Relaxed surfaces of MgSnPt4 (I4/mmm)

Miller indices refer to the conventional cell with roughly a = 4.1 Å, c = 25.0 Å. A slab's termination, or an adsorbate's site, needn't be the most stable one. Unless it was free, the lattice is the bulk crystal's, which may come from another functional.

A (001) slab (2 Mg, 8 Pt and 2 Sn atoms), relaxed in PBEsol:
12
Lattice="3.9106 0 0 0 3.9106 0 0 0 25.8556" pbc="T T F"
Sn 0 0 7.19
Pt 1.955 0 9.021
Pt 0 1.955 9.021
Mg 0 0 11.035
Pt 1.955 1.955 10.956
Pt 1.955 0 12.928
Pt 0 1.955 12.928
Mg 0 0 14.82
Pt 1.955 1.955 14.9
Pt 1.955 0 16.835
Pt 0 1.955 16.835
Sn 0 0 18.665
